Relaxed surfaces of MnAlAu2 (Fm-3m)

Miller indices refer to the conventional cell with roughly a = 6.3 Å. A slab's termination, or an adsorbate's site, needn't be the most stable one. Unless it was free, the lattice is the bulk crystal's, which may come from another functional.

A (110) slab (4 Al, 8 Au and 4 Mn atoms, net moment 17.5 μB), relaxed in r2SCAN:
16
Lattice="4.5012 0 0 0 6.3657 0 0 0 21.0319" pbc="T T F"
Mn 0 0 7.06
Au 2.251 1.618 7.131
Au 2.251 4.748 7.131
Al 0 3.183 7.217
Al 2.251 0 9.308
Au 0 1.572 9.446
Mn 2.251 3.183 9.351
Au 0 4.793 9.446
Au 2.251 1.61 11.586
Au 2.251 4.755 11.586
Mn 0 0 11.681
Al 0 3.183 11.724
Al 2.251 0 13.814
Au 0 1.565 13.9
Au 0 4.801 13.9
Mn 2.251 3.183 13.971

A (110) slab with H added as an adsorbate (8 Al, 16 Au, 1 H and 8 Mn atoms, net moment 34.3 μB), relaxed in r2SCAN with the first 16 atoms held:
33
Lattice="4.5012 6.3657 0 -4.5012 6.3657 0 0 0 21.0319" pbc="T T F"
Mn 0 0 5.81
Mn 0 6.366 5.81
Au -2.251 4.748 5.881
Au 2.251 4.748 5.881
Au -2.251 7.983 5.881
Au 2.251 7.983 5.881
Al 0 3.183 5.967
Al 0 9.549 5.967
Mn -2.251 3.183 8.101
Mn 2.251 3.183 8.101
Al -2.251 6.366 8.058
Al 2.251 6.366 8.058
Au 0 1.572 8.196
Au 0 4.793 8.196
Au 0 7.938 8.196
Au 0 11.159 8.196
Al 0 3.178 10.339
Au -2.223 4.77 10.343
Au 2.223 4.77 10.343
Au -2.233 8.004 10.413
Au 2.233 8.004 10.413
Al 0 9.575 10.424
Mn 0 12.718 10.431
Mn 0 6.354 10.537
Au 0 1.541 12.607
Al -2.304 6.389 12.578
Al 2.304 6.389 12.578
Mn -2.092 3.358 12.731
Mn 2.092 3.358 12.731
Au 0 8.156 12.662
Au 0 11.1 12.661
Au 0 5.302 13.144
H 0 3.551 13.502

A (110) slab with CO added as an adsorbate (8 Al, 16 Au, 1 C, 8 Mn and 1 O atoms, net moment 33.4 μB), relaxed in r2SCAN with the first 16 atoms held:
34
Lattice="4.5012 6.3657 0 -4.5012 6.3657 0 0 0 21.0319" pbc="T T F"
Mn 0 0 5.81
Mn 0 6.366 5.81
Au -2.251 4.748 5.881
Au 2.251 4.748 5.881
Au -2.251 7.983 5.881
Au 2.251 7.983 5.881
Al 0 3.183 5.967
Al 0 9.549 5.967
Mn -2.251 3.183 8.101
Mn 2.251 3.183 8.101
Al -2.251 6.366 8.058
Al 2.251 6.366 8.058
Au 0 1.572 8.196
Au 0 4.793 8.196
Au 0 7.938 8.196
Au 0 11.159 8.196
Au -2.244 4.751 10.313
Au 2.258 7.983 10.313
Au 2.26 4.746 10.371
Mn -4.493 6.368 10.425
Mn 0.009 6.365 10.425
Au -2.241 7.987 10.373
Al 0.016 3.183 10.49
Al 0.001 9.549 10.502
Al -2.242 6.355 12.554
Al 2.259 6.378 12.552
Au -0.014 1.56 12.654
Mn -2.248 3.183 12.709
Au -0.016 4.808 12.653
Au 0.03 7.908 12.662
Mn -2.235 9.551 12.669
Au 0.034 11.191 12.661
C -2.205 9.575 14.663
O -2.186 9.586 15.801

A (110) slab (8 Al, 16 Au and 8 Mn atoms, net moment 34.1 μB), relaxed in r2SCAN with the first 16 atoms held:
32
Lattice="4.5012 6.3657 0 -4.5012 6.3657 0 0 0 21.0319" pbc="T T F"
Mn 0 0 5.81
Mn 0 6.366 5.81
Au -2.251 4.748 5.881
Au 2.251 4.748 5.881
Au -2.251 7.983 5.881
Au 2.251 7.983 5.881
Al 0 3.183 5.967
Al 0 9.549 5.967
Mn -2.251 3.183 8.101
Mn 2.251 3.183 8.101
Al -2.251 6.366 8.058
Al 2.251 6.366 8.058
Au 0 1.572 8.196
Au 0 4.793 8.196
Au 0 7.938 8.196
Au 0 11.159 8.196
Au -2.235 4.759 10.333
Au 2.267 4.76 10.331
Au -2.235 7.971 10.331
Au 2.266 7.973 10.333
Mn -4.485 6.367 10.439
Mn 0.016 6.365 10.439
Al 0.015 3.183 10.476
Al 0.016 9.549 10.482
Al -2.233 6.362 12.561
Al 2.268 6.369 12.561
Au 0.02 1.578 12.653
Mn -2.236 3.183 12.721
Au 0.02 4.788 12.653
Au 0.016 7.933 12.657
Mn -2.228 9.549 12.716
Au 0.016 11.165 12.656
